Relaxed structures: amorphous SiO2/HfO2 with an oxide layer of 75% Nd and 25% V

Each slab has the added oxide between SiO2 below and HfO2 above. Learned potentials melted, quenched and relaxed it. DFT then relaxed only its middle, for up to 12 steps.

A slab (Hf24Nd6O110Si24V2), relaxed in r2SCAN:
166
Lattice="10.5 0 0 0 10.5 0 0 0 29" pbc="T T F"
O 0.204 5.249 5.036
O 2.096 7.242 5.169
O 9.776 2.42 5.291
O 7.091 1.838 5.437
O 10 7.893 5.392
O 7.37 8.236 5.375
O 4.869 7.239 5.505
O 8.949 10.359 5.5
Si 0.604 6.722 5.657
Si 8.625 1.405 5.923
Si 10.411 3.842 5.873
O 4.255 3.054 6.041
Si 3.409 7.758 6.014
Si 8.78 8.806 5.973
O 3.461 9.398 6.039
Si 6.324 7.329 6.227
Si 5.748 2.313 6.324
O 7.015 5.874 6.416
O 1.421 3.504 6.456
O 5.224 0.851 6.845
O 9.135 4.276 6.786
O 2.651 1.291 7.032
Si 2.862 2.906 6.963
Si 3.783 0.12 7.07
O 6.499 3.457 7.196
Si 7.624 4.631 7.24
O 0.657 6.54 7.274
O 3.221 7.095 7.492
O 8.755 1.414 7.566
O 8.639 8.682 7.622
O 6.136 8.044 7.691
Si 1.826 6.92 8.316
O 3.176 3.6 8.421
O 3.758 9.966 8.531
Si 7.291 8.768 8.581
O 1.313 8.382 8.713
O 7.843 4.937 8.804
O 7.026 10.352 8.829
Si 7.943 1.262 8.996
O 0.803 0.58 9.067
O 1.876 5.739 9.433
O 6.921 2.45 9.52
Si 2.134 4.109 9.548
O 0.769 3.236 9.566
Si 0.884 9.583 9.661
O 7.776 7.976 9.923
O 9.154 1.523 10.032
Si 7.054 4.05 9.957
Si 0.253 1.748 10.114
O 5.534 4.657 10.115
Si 3.788 9.79 10.153
O 4.377 8.285 10.419
O 10.049 9.22 10.473
O 2.184 9.614 10.655
Si 9.078 7.971 10.928
O 2.922 4 10.955
O 4.31 0.369 11.217
O 9.987 6.665 11.155
Si 4.443 4.574 11.339
O 7.871 4.118 11.368
O 0.79 1.552 11.589
O 3.93 6.071 11.827
Si 4.406 7.649 11.918
O 7.723 0.504 12.299
O 8.568 8.402 12.418
O 5.046 3.687 12.475
Nd 1.054 5.889 12.519
O 5.903 7.801 12.48
Nd 2 0.11 12.814
Nd 5.749 1.571 12.782
O 3.243 8.287 12.884
Si 7.991 4.341 12.983
Si 8.438 9.887 13.141
O 7.234 5.735 13.343
O 9.636 4.446 13.409
O 3.364 1.751 13.605
O 9.903 10.242 13.798
O 7.449 3.128 13.869
V 6.923 7.389 13.951
O 1.468 4.051 14.194
O 7.283 9.296 14.216
O 0.834 7.012 14.483
V 3.053 3.054 14.69
Si 10.429 3.85 14.795
O 5.926 1.017 15.036
O 5.678 7.536 15.048
O 1.715 9.918 15.04
O 4.439 3.725 15.135
O 8.352 7.178 15.069
Nd 3.054 7.883 15.19
O 10.06 2.35 15.311
Hf 0.04 0.205 15.694
Hf 6.243 9.809 15.914
Nd 7.536 2.397 16.049
O 9.976 4.86 16.01
Hf 10.012 7.037 15.973
O 8.424 0.214 16.088
O 2.398 2.287 16.062
O 3.097 5.927 16.184
O 4.297 9.472 16.427
O 10.067 8.982 16.761
O 7.054 8.477 17.517
O 1.448 0.589 17.634
O 6.603 0.61 17.611
O 7.486 4.099 17.796
O 2.202 7.939 17.752
O 1.524 4.309 17.879
Hf 2.634 2.643 18.033
Hf 3.123 9.791 18.026
Hf 8.439 9.945 18.023
Hf 3.008 5.777 18.064
O 10.041 6.643 18.086
O 9.331 1.362 18.408
O 4.147 3.953 18.42
O 3.95 1.157 18.535
Nd 9.828 4.447 18.509
O 4.893 6.366 18.655
Hf 6.064 4.457 19.128
Hf 6.11 7.835 19.222
Hf 0.726 7.86 19.233
O 4.66 9.295 19.233
Hf 0.413 0.694 19.391
Hf 5.707 0.74 19.375
O 9.828 9.399 19.398
O 1.576 2.363 19.73
O 6.566 2.559 19.791
O 7.169 6.093 19.8
O 1.813 6.255 19.779
O 1.859 9.612 19.779
O 7.148 9.703 19.798
O 0.552 0.831 21.437
O 5.801 0.83 21.438
O 0.552 4.329 21.434
O 5.801 4.33 21.439
O 0.55 7.835 21.436
O 5.801 7.829 21.436
O 3.08 0.834 21.631
O 8.33 0.827 21.637
O 3.08 4.333 21.633
O 8.328 4.326 21.633
O 3.079 7.835 21.628
O 8.329 7.831 21.634
Hf 1.966 2.583 21.919
Hf 7.214 2.577 21.923
Hf 1.965 6.085 21.916
Hf 7.215 6.079 21.921
Hf 1.962 9.584 21.917
Hf 7.215 9.579 21.922
Hf 4.549 0.831 23.023
Hf 9.802 0.829 23.025
Hf 4.551 4.332 23.024
Hf 9.802 4.328 23.02
Hf 4.549 7.832 23.02
Hf 9.801 7.832 23.022
O 0.597 2.583 23.393
O 3.404 2.583 23.448
O 5.846 2.579 23.396
O 8.655 2.58 23.45
O 0.598 6.084 23.39
O 3.405 6.084 23.443
O 5.848 6.083 23.396
O 8.657 6.078 23.445
O 0.593 9.584 23.392
O 3.398 9.583 23.447
O 5.84 9.579 23.39
O 8.65 9.58 23.455

A slab (Hf24Nd6O110Si24V2), relaxed in r2SCAN:
166
Lattice="10.5 0 0 0 10.5 0 0 0 29" pbc="T T F"
O 7.592 0.254 5.029
O 5.003 0.852 5.02
O 8.409 8.034 5.035
O 2.281 0.068 5.306
O 10.147 10.115 5.255
O 7.334 5.437 5.407
O 4.732 4.597 5.47
O 6.743 2.852 5.575
Si 8.635 9.6 5.557
Si 6.46 1.243 5.69
O 2.041 4.934 5.743
Si 3.574 0.929 5.818
O 3.147 2.494 5.773
O 9.927 5.965 5.84
Si 8.407 6.592 5.865
Si 6.264 4.363 6.025
Si 3.355 4.049 6.158
Si 0.918 10.482 6.204
Si 0.693 5.272 6.611
O 0.814 1.424 6.926
O 8.428 9.501 7.166
O 3.861 0.274 7.294
O 6.341 0.931 7.282
O 0.218 3.897 7.276
O 7.872 6.981 7.357
O 0.94 9.397 7.408
O 5.873 8.886 7.473
O 6.105 4.55 7.657
O 3.555 4.084 7.784
O 1.153 6.205 7.838
Si 7.405 8.448 7.862
Si 5.293 10.36 7.935
Si 0.314 2.493 8.017
O 9.287 2.164 8.41
Si 4.897 4.13 8.697
Si 0.462 9.466 8.968
O 9.634 10.327 9.314
O 1.234 2.566 9.361
Si 0.878 6.55 9.37
O 0.146 7.971 9.447
O 7.477 8.409 9.476
O 5.207 10.425 9.525
O 5.27 2.836 9.621
Si 8.994 1.261 9.729
O 4.638 5.353 9.713
O 4.336 7.951 9.744
O 1.735 10.047 9.787
O 10.367 5.519 10.119
O 7.487 1.55 10.17
O 2.246 6.492 10.215
Si 3.869 6.541 10.446
Si 4.823 9.244 10.543
Si 0.916 2.325 10.936
Si 6.343 2.532 10.857
O 9.924 1.673 11.03
Si 7.517 8.249 11.104
O 6.798 4.06 11.303
Si 2.075 10.223 11.366
O 7.396 6.659 11.488
O 3.685 9.865 11.538
O 6.054 8.966 11.571
O 1.971 1.34 11.653
Si 10.468 5.105 11.666
O 0.873 3.711 11.781
O 8.69 9.013 11.796
O 4.096 6.636 12.01
O 5.95 1.804 12.241
Si 7.466 5.228 12.233
O 9.032 4.648 12.271
O 1.194 9.333 12.322
O 0.538 6.035 12.809
Nd 2.411 7.256 13.328
Nd 9.612 10.239 13.443
Nd 5.17 10.437 13.528
O 6.989 5.191 13.797
O 9.161 1.977 14.082
O 3.342 9.26 14.224
O 7.377 9.684 14.276
Nd 0.078 3.832 14.363
O 4.536 2.158 14.536
Nd 7.027 2.792 14.512
O 1.765 2.236 14.639
O 2.568 5.138 14.677
O 0.367 9.368 15.112
O 5.712 7.675 15.173
V 3.175 2.296 15.531
O 8.658 4.292 15.565
V 6.738 8.839 15.72
O 5.729 0.004 15.815
Hf 7.203 5.758 15.785
O 1.923 7.384 15.821
O 8.106 7.651 15.822
Hf 2.263 9.466 15.846
O 5.858 4.235 15.937
Si 2.182 5.773 16.082
O 3.204 0.768 16.332
O 0.672 5.214 16.471
Nd 10.156 7.83 16.899
O 3.187 3.175 17.089
O 3.227 5.703 17.347
O 0.67 2.398 17.425
O 8.76 5.792 17.54
O 3.499 9.17 17.54
O 8.872 9.736 17.508
O 0.976 9.772 17.545
O 6.175 6.036 17.643
O 6.307 8.985 17.626
Hf 4.947 0.181 17.715
O 5.59 2.243 17.748
O 8.614 2.371 17.682
Hf 4.936 4.258 17.747
Hf 9.9 4.063 17.788
Hf 10.107 0.778 18.063
O 1.021 7.496 18.826
Hf 2.147 2.514 18.989
Hf 7.176 2.296 19.125
O 0.989 4.304 19.08
Hf 7.528 5.799 19.127
Hf 2.238 9.345 19.104
Hf 7.641 9.452 19.065
Hf 2.282 6.016 19.182
O 6.261 0.445 19.297
O 3.5 0.691 19.313
O 6.272 4.125 19.306
O 0.989 0.838 19.49
O 3.545 4.132 19.528
O 8.764 0.676 19.632
O 8.804 4.181 19.566
O 8.417 7.635 19.552
O 3.45 7.634 19.675
O 2.33 2.407 21.229
O 7.579 2.41 21.24
O 2.328 5.911 21.233
O 7.575 5.913 21.246
O 2.326 9.402 21.229
O 7.573 9.406 21.242
O 4.859 2.406 21.43
O 10.106 2.408 21.434
O 4.858 5.907 21.427
O 10.104 5.908 21.434
O 4.855 9.404 21.435
O 10.102 9.404 21.438
Hf 3.745 0.655 21.712
Hf 8.994 0.656 21.724
Hf 3.744 4.156 21.712
Hf 8.992 4.157 21.727
Hf 3.741 7.654 21.715
Hf 8.988 7.656 21.728
Hf 1.084 2.404 22.817
Hf 6.329 2.405 22.824
Hf 1.078 5.905 22.82
Hf 6.323 5.905 22.827
Hf 1.082 9.402 22.819
Hf 6.327 9.404 22.827
O 2.377 0.652 23.183
O 5.182 0.657 23.246
O 7.624 0.658 23.195
O 10.437 0.656 23.246
O 2.377 4.152 23.186
O 5.18 4.158 23.244
O 7.623 4.153 23.201
O 10.436 4.158 23.248
O 2.377 7.658 23.193
O 5.18 7.652 23.246
O 7.623 7.66 23.207
O 10.435 7.653 23.251

A slab (Hf24Nd6O110Si24V2), relaxed in r2SCAN:
166
Lattice="10.5 0 0 0 10.5 0 0 0 30" pbc="T T F"
O 1.678 7.81 5.35
O 2.26 10.498 5.583
O 1.025 2.388 5.793
O 1.518 5.007 5.848
O 9.948 6.637 5.815
O 4.038 8.484 6.002
O 7.526 5.428 6.121
Si 1.042 6.544 6.132
Si 2.509 8.99 6.108
O 3.497 2.172 6.448
Si 2.102 1.363 6.458
O 5.747 3.474 6.523
O 9.637 4.157 6.541
O 5.216 6.1 6.483
O 5.687 0.768 6.608
Si 0.705 3.779 6.568
Si 9.001 5.64 6.67
Si 6.244 4.941 6.969
Si 4.938 7.596 7.011
Si 4.978 2.168 7.062
O 6.199 8.6 7.283
O 1.365 6.654 7.731
O 2.074 9.091 7.661
Si 6.011 10.142 7.749
O 1.629 1.094 8.007
O 0.963 3.523 8.17
O 8.922 6.267 8.162
O 7.383 0.137 8.417
O 4.189 7.248 8.379
O 9.574 1.588 8.466
O 6.573 4.87 8.576
O 4.911 2.234 8.706
Si 1.471 7.997 8.656
Si 0.591 2.062 8.81
O 4.709 10.22 8.775
O 10.448 8.305 9.083
Si 8.236 1.189 9.285
O 7.407 2.562 9.318
Si 9.177 7.326 9.365
O 7.766 8.088 9.705
Si 4.689 1.008 9.793
Si 6.869 3.944 9.867
Si 3.959 7.345 9.975
O 2.419 7.889 9.99
O 0.84 2.044 10.396
O 3.292 1.113 10.6
O 2.92 3.685 10.565
O 5.203 8.176 10.614
O 8.467 0.643 10.77
O 5.556 3.894 10.801
O 8.039 4.491 10.827
O 9.544 6.568 10.752
O 5.848 0.909 10.913
O 3.99 6.011 10.908
Si 6.779 8.107 11.01
Si 2.278 2.288 11.074
Si 4.138 4.456 11.286
Si 8.453 5.796 11.659
Si 7.171 0.461 11.786
O 7.097 6.734 11.854
O 7.066 9.344 11.984
O 2.078 2.413 12.672
O 4.057 4.145 12.908
O 7.475 1.231 13.124
O 9.078 5.429 13.076
Si 3.337 2.82 13.666
O 4.129 1.492 13.95
O 1.222 5.518 14.474
O 2.725 7.83 14.461
Si 8.878 6.046 14.578
Nd 5.093 6.711 14.559
Nd 9.054 1.09 14.726
O 5.322 8.884 14.664
O 9.701 7.387 14.789
O 7.302 5.919 14.936
Nd 3.443 10.103 15.046
O 2.732 3.4 15.083
O 0.34 2.518 15.219
Si 2.03 6.689 15.329
V 0.666 4.151 15.483
O 9.477 4.825 15.572
O 8.544 9.721 15.67
O 3.303 5.789 15.842
O 0.832 10.225 15.971
O 5.145 4.096 16.136
Hf 10.08 8.642 16.372
O 8.056 1.943 16.531
V 3.574 4.11 16.595
Nd 6.549 9.166 16.591
Nd 7.465 4.119 16.68
O 1.259 7.182 16.673
O 4.746 0.247 16.803
O 5.333 7.132 16.79
O 1.289 4.209 17.003
O 8.337 7.643 17.248
O 3.455 2.692 17.612
Nd 1.095 1.717 17.682
O 9.539 3.238 18.244
O 3.368 5.125 18.322
O 0.017 8.501 18.398
O 6.707 0.177 18.538
O 9.866 0.486 18.526
Hf 4.784 1.25 18.512
O 6.401 2.755 18.465
O 6.693 5.386 18.563
Hf 4.822 6.622 18.596
O 2.877 0.409 18.66
Hf 8.249 1.691 18.709
O 10.01 5.87 18.812
Hf 1.292 6.99 18.904
Hf 8.191 6.859 19.035
O 3.272 7.887 18.985
O 6.22 7.938 19.234
O 1.296 3.11 19.76
Hf 10.001 4.199 20
Hf 6.433 4.037 20.149
Hf 2.997 4.094 20.132
Hf 2.84 9.6 20.138
Hf 10.131 9.661 20.078
O 4.601 2.879 20.181
Hf 6.755 9.572 20.216
O 8.223 3.006 20.328
O 8.483 8.385 20.276
O 1.235 8.293 20.443
O 4.816 10.475 20.408
O 4.814 5.53 20.53
O 1.446 5.582 20.504
O 1.251 0.312 20.649
O 8.315 0.383 20.585
O 8.227 5.5 20.642
O 3.041 4.383 22.249
O 3.043 9.633 22.238
O 6.54 9.636 22.239
O 10.043 9.639 22.237
O 6.543 4.383 22.25
O 10.043 4.385 22.252
O 3.042 1.659 22.433
O 6.542 1.66 22.436
O 10.042 1.664 22.434
O 3.043 6.907 22.444
O 6.543 6.908 22.442
O 10.043 6.91 22.432
Hf 1.292 0.545 22.72
Hf 4.791 0.543 22.718
Hf 8.292 0.546 22.719
Hf 1.292 5.793 22.733
Hf 4.793 5.793 22.734
Hf 8.293 5.792 22.734
Hf 3.042 3.126 23.828
Hf 6.542 3.125 23.831
Hf 10.043 3.126 23.832
Hf 3.043 8.382 23.825
Hf 6.544 8.382 23.825
Hf 10.043 8.38 23.819
O 4.791 1.977 24.249
O 1.294 4.419 24.205
O 4.791 4.419 24.203
O 8.291 4.418 24.207
O 1.291 9.671 24.191
O 4.79 9.672 24.192
O 8.289 9.672 24.188
O 1.292 1.976 24.251
O 8.292 1.977 24.253
O 1.288 7.231 24.255
O 4.793 7.232 24.257
O 8.296 7.233 24.254

A slab (Hf24Nd6O110Si24V2), relaxed in r2SCAN:
166
Lattice="10.5 0 0 0 10.5 0 0 0 30" pbc="T T F"
O 0.426 2.668 5.398
O 3.056 2.138 5.52
O 5.72 2.302 5.463
O 8.345 2.953 5.55
O 6.562 4.777 6.029
Si 6.883 3.196 6.158
Si 4.426 1.811 6.311
Si 9.728 3.36 6.258
Si 1.737 2.535 6.354
O 10.031 4.957 6.384
O 4.343 6.039 6.353
O 3.531 8.483 6.431
O 1.696 6.511 6.532
O 4.562 0.267 6.687
Si 3.181 6.99 6.933
O 1.871 3.975 7.122
Si 5.746 5.693 7.077
Si 0.891 5.282 7.224
O 1.403 1.349 7.43
O 6.633 6.939 7.565
Si 4.098 9.515 7.554
O 4.299 2.592 7.734
O 6.863 2.815 7.753
O 9.836 2.84 7.813
O 9.449 0.381 8.288
Si 0.095 1.511 8.385
O 5.412 4.876 8.439
O 5.341 8.984 8.443
Si 5.512 3.273 8.553
O 3.284 7.019 8.568
O 7.892 8.933 8.615
O 2.936 9.624 8.706
O 0.522 5.616 8.762
Si 6.588 8.017 8.77
Si 8.672 10.054 9.469
Si 2.8 8.248 9.601
O 0.532 1.576 9.945
O 1.311 7.736 9.919
O 5.643 2.882 10.087
O 3.176 2.02 10.157
Si 0.926 6.195 10.198
O 6.303 7.29 10.168
O 7.57 0.373 10.403
O 9.774 9.469 10.49
O 8.451 4.227 10.849
O 2.146 5.29 10.817
Si 1.809 1.647 10.945
Si 4.512 2.299 11.057
O 3.398 8.576 11.108
O 10.201 6.209 11.241
O 5.192 0.961 11.669
Si 8.842 5.464 11.735
Si 6.647 0.19 11.798
O 2.298 0.392 11.786
O 1.373 2.961 11.847
Si 6.443 7.497 11.756
O 3.947 3.526 12.011
Si 2.444 4.216 11.992
O 6.353 9.09 12.047
O 7.85 6.729 12.111
Si 10.161 9.548 12.081
Nd 9.11 2.492 12.223
Si 2.564 9.38 12.303
O 1.069 8.753 12.372
O 10.279 0.577 12.594
O 5.395 6.592 12.642
O 7.475 0.947 12.942
O 8.967 8.938 12.948
O 9.149 4.898 13.27
O 6.595 3.981 13.446
O 2.237 4.952 13.398
O 3.299 9.473 13.741
V 5.743 5.346 13.893
Nd 9.12 7.165 14.386
O 9.294 2.546 14.605
Nd 8.915 0.051 14.76
Si 2.81 4.28 14.787
O 2.51 2.72 14.858
O 4.365 4.881 14.87
O 6.902 5.981 14.923
O 0.088 8.688 14.98
Hf 8.191 4.11 15.057
Si 3.696 9.37 15.345
O 7.893 8.6 15.643
O 5.253 9.373 15.562
O 2.9 8.026 15.882
O 2.044 4.89 16.062
O 9.36 5.318 16.115
O 6.738 3.416 16.304
O 0.096 0.358 16.445
Nd 0.82 2.739 16.422
O 2.872 10.42 16.386
O 7.109 0.625 16.526
Hf 1.159 9.033 16.5
Hf 6.564 8.863 17.027
V 7.317 2.119 17.291
O 8.992 2.384 17.316
O 5.445 7.122 17.428
Nd 3.142 6.297 17.478
O 0.765 7.273 17.534
Hf 9.771 5.96 18.091
O 7.973 7.169 18.162
O 0.61 4.425 18.325
O 4.668 9.549 18.399
O 4.683 4.737 18.474
O 7.884 9.622 18.518
Hf 3.07 0.304 18.595
Nd 9.783 0.44 18.65
O 1.501 1.853 18.601
O 8.134 4.689 18.595
Hf 6.427 5.824 18.645
O 1.258 9.604 18.563
O 6.934 2.155 18.982
O 4.161 1.787 19.211
O 2.894 7.32 19.657
O 9.947 7.127 19.851
Hf 0.923 3.323 19.976
Hf 4.541 3.474 20.011
Hf 8.068 8.36 20.027
O 9.752 2.093 20.138
Hf 8.211 3.381 20.128
O 6.238 7.104 20.14
Hf 1.106 8.238 20.058
Hf 4.683 8.508 20.107
O 2.753 4.188 20.511
O 6.357 4.371 20.538
O 9.825 9.556 20.546
O 2.949 9.829 20.486
O 9.847 4.538 20.619
O 6.355 9.575 20.639
O 1.085 3.249 22.203
O 4.587 3.249 22.2
O 8.095 3.247 22.203
O 1.085 8.5 22.192
O 4.586 8.501 22.193
O 8.09 8.496 22.195
O 1.085 0.527 22.387
O 4.589 0.527 22.389
O 8.088 0.524 22.384
O 1.083 5.774 22.395
O 4.585 5.773 22.396
O 8.087 5.773 22.395
Hf 2.833 4.66 22.686
Hf 6.335 4.662 22.687
Hf 9.835 4.656 22.69
Hf 2.835 9.913 22.673
Hf 6.337 9.91 22.676
Hf 9.836 9.907 22.673
Hf 1.085 1.992 23.782
Hf 4.588 1.996 23.782
Hf 8.088 1.989 23.782
Hf 1.084 7.248 23.779
Hf 4.583 7.249 23.779
Hf 8.086 7.246 23.781
O 2.832 8.54 24.145
O 2.836 0.846 24.201
O 6.34 0.845 24.205
O 9.834 0.841 24.203
O 2.837 3.287 24.157
O 6.335 3.288 24.156
O 9.836 3.284 24.165
O 2.833 6.099 24.209
O 6.335 6.101 24.209
O 9.833 6.097 24.212
O 6.332 8.542 24.151
O 9.836 8.539 24.151

A slab (Hf24Nd6O110Si24V2), relaxed in r2SCAN:
166
Lattice="10.5 0 0 0 10.5 0 0 0 30" pbc="T T F"
O 8.34 2.939 5.364
O 9.342 5.638 5.603
O 2.795 9.296 5.794
O 0.24 7.899 5.927
O 4.373 0.968 5.952
O 0.444 3.66 5.962
Si 9.357 4.074 6.05
O 2.63 5.498 6.068
O 7.881 7.636 6.324
O 5.598 9.187 6.374
O 5.832 3.13 6.492
Si 9.432 7.019 6.471
Si 4.148 9.952 6.499
O 2.979 3.093 6.568
Si 1.805 4.212 6.693
O 5.072 6.774 6.661
Si 1.552 8.604 6.667
Si 4.413 2.364 6.8
Si 7.42 2.819 6.772
Si 6.339 7.835 6.938
Si 3.541 6.37 7.116
O 8.438 3.956 7.448
O 2.469 7.542 7.531
O 0.802 9.751 7.53
O 7.462 1.465 7.705
O 9.897 6.681 8.011
O 3.784 10.035 8.092
O 1.189 4.68 8.15
O 4.423 2.023 8.388
O 3.766 5.393 8.391
O 6.7 7.83 8.516
Si 0.62 0.262 8.769
O 9.77 1.144 8.756
O 1.883 1.278 8.77
Si 3.447 0.871 8.953
Si 0.252 5.694 9.011
Si 8.202 1.289 9.16
O 7.513 5.524 9.785
O 7.983 2.727 9.928
O 9.904 4.613 9.877
Si 6.771 6.965 9.877
O 0.765 9.701 9.944
Si 4.037 5.622 10.011
O 0.768 6.811 10.024
O 7.769 0.023 10.073
Si 8.408 4.263 10.341
O 5.268 6.602 10.255
O 3.701 0.456 10.511
O 4.322 4.148 10.638
O 2.979 6.329 10.987
O 7.321 8.014 10.977
Si 7.959 9.463 11.318
Si 1.524 6.849 11.449
Si 0.484 9.606 11.509
O 2.278 2.834 11.708
O 9.476 9.114 11.7
O 0.531 0.697 11.932
Si 3.814 3.359 11.938
O 8.287 4.293 11.963
O 1.467 8.403 12.024
Si 4.079 0.571 12.083
O 4.775 2.058 12.207
O 0.905 5.814 12.486
Si 1.558 1.705 12.647
O 4.865 9.784 12.623
O 7.354 10.113 12.67
O 2.771 0.683 13.081
O 3.839 4.276 13.278
Si 6.15 9.618 13.636
Hf 7.549 4.257 13.77
O 0.961 2.438 13.952
Nd 0.546 4.793 14.314
O 3.816 6.84 14.289
O 6.447 8.185 14.28
O 0.131 9.906 14.287
O 5.985 5.178 14.533
O 7.692 2.599 14.628
V 4.128 5.306 14.707
O 5.879 0.164 14.874
O 8.719 5.288 14.951
O 0.755 7.076 14.959
V 10.497 8.581 15.28
O 2.584 4.981 15.547
Nd 1.361 0.942 15.781
Nd 7.008 6.892 15.945
O 3.601 1.069 16.088
O 9.029 8.445 16.143
Si 4.948 0.202 16.198
Nd 2.687 7.228 16.419
O 1.161 9.123 16.494
O 4.761 5.812 16.6
Nd 7.873 2.274 16.734
O 4.668 9.144 16.743
O 10.17 2.128 16.757
O 5.926 0.979 17.324
O 6.224 3.704 18.303
O 1.038 6.886 18.326
O 1.106 0.496 18.393
O 8.776 0.515 18.443
O 6.188 7.216 18.374
Nd 10.179 8.973 18.404
O 3.678 3.721 18.546
O 8.871 3.766 18.535
O 8.846 6.942 18.516
O 0.938 3.817 18.601
Hf 4.957 5.422 18.65
O 3.619 7.222 18.576
O 3.902 0.228 18.81
Hf 4.87 2.079 18.799
Hf 10.352 2.057 18.823
Hf 4.84 8.861 18.796
Hf 10.249 5.433 19.01
O 6.487 9.217 19.862
O 6.46 1.868 20.041
Hf 7.562 7.233 19.993
Hf 2.315 0.25 20.08
Hf 7.766 0.263 20.147
Hf 7.543 3.742 20.054
Hf 2.341 3.763 20.124
Hf 2.265 7.206 20.125
O 1.267 8.972 20.113
O 6.425 5.465 20.161
O 1.237 2.006 20.39
O 1.123 5.507 20.505
O 3.713 5.483 20.465
O 8.911 8.98 20.501
O 8.996 2.031 20.55
O 3.749 2.075 20.554
O 8.92 5.445 20.579
O 3.753 8.863 20.564
O 2.559 0.24 22.215
O 7.81 0.239 22.205
O 2.559 3.738 22.214
O 7.811 3.738 22.204
O 2.56 7.237 22.215
O 7.811 7.237 22.204
O 5.085 0.233 22.41
O 10.336 0.233 22.406
O 5.085 3.733 22.41
O 10.337 3.735 22.405
O 5.085 7.233 22.408
O 10.338 7.235 22.403
Hf 3.972 1.984 22.701
Hf 9.224 1.984 22.689
Hf 3.972 5.483 22.701
Hf 9.224 5.484 22.689
Hf 3.973 8.983 22.7
Hf 9.225 8.983 22.689
Hf 1.307 0.233 23.797
Hf 6.561 0.232 23.791
Hf 1.307 3.733 23.797
Hf 6.561 3.733 23.791
Hf 1.306 7.233 23.797
Hf 6.561 7.232 23.79
O 0.16 1.984 24.217
O 2.601 1.987 24.174
O 5.414 1.983 24.223
O 7.854 1.986 24.162
O 0.16 5.485 24.219
O 2.601 5.484 24.173
O 5.414 5.483 24.222
O 7.854 5.485 24.16
O 0.16 8.982 24.219
O 2.602 8.986 24.171
O 5.413 8.982 24.222
O 7.853 8.985 24.159
